Relaxed surfaces of AgZnGaTe3 (Cm)

Miller indices refer to the conventional cell with roughly a = 14.7 Å, b = 4.4 Å, c = 6.3 Å, beta = 115.4°. A slab's termination, or an adsorbate's site, needn't be the most stable one. Unless it was free, the lattice is the bulk crystal's, which may come from another functional.

A (112) slab (5 Ag, 5 Ga, 15 Te and 5 Zn atoms), relaxed in r2SCAN+rVV10 with the first 6 atoms held:
30
Lattice="7.5538 0 0 0.111 10.6802 0 0 0 23.3509" pbc="T T F"
Te 2.536 6.119 11.587
Te 7.425 2.462 11.68
Ag 2.484 3.37 11.701
Ga 4.988 6.892 11.732
Zn 7.601 10.51 11.672
Te 5.109 9.575 11.764
Te 5.243 9.723 6.679
Te 2.236 6.15 7.089
Te 7.466 2.637 7.423
Ag 4.574 7.352 7.849
Ga 7.059 0.067 7.891
Zn 2.256 3.803 8.033
Ag 4.146 10.213 9.17
Zn 1.352 6.961 9.368
Te 3.801 2.377 9.468
Te 1.31 9.641 9.499
Ga 6.152 3.455 9.58
Te 6.33 6.11 9.584
Te 6.276 6.002 13.843
Te 1.276 9.584 13.792
Te 3.793 2.378 13.918
Zn 6.294 3.354 13.902
Ga 3.731 10.356 13.977
Ag 1.457 6.801 14.059
Ag 7.026 0.137 15.505
Ga 2.14 3.592 15.501
Zn 4.578 7.079 15.458
Te 7.403 2.74 16.202
Te 4.795 9.554 16.185
Te 2.53 5.914 16.463

A (100) slab (2 Ag, 2 Ga, 6 Te and 2 Zn atoms), relaxed in r2SCAN+rVV10 with the first 4 atoms held:
12
Lattice="4.3254 0 0 0 6.2644 0 0 0 25.3131" pbc="T T F"
Te 0 1.644 11.507
Zn 2.163 3.144 11.583
Te 2.163 4.613 13.73
Ag 0 0.051 13.768
Te 0 1.266 7.024
Ag 2.163 2.697 7.833
Ga 0 0.157 9.298
Te 2.163 4.818 9.538
Ga 2.163 3.269 15.911
Te 0 1.716 15.971
Zn 0 5.916 17.457
Te 2.163 4.683 18.167
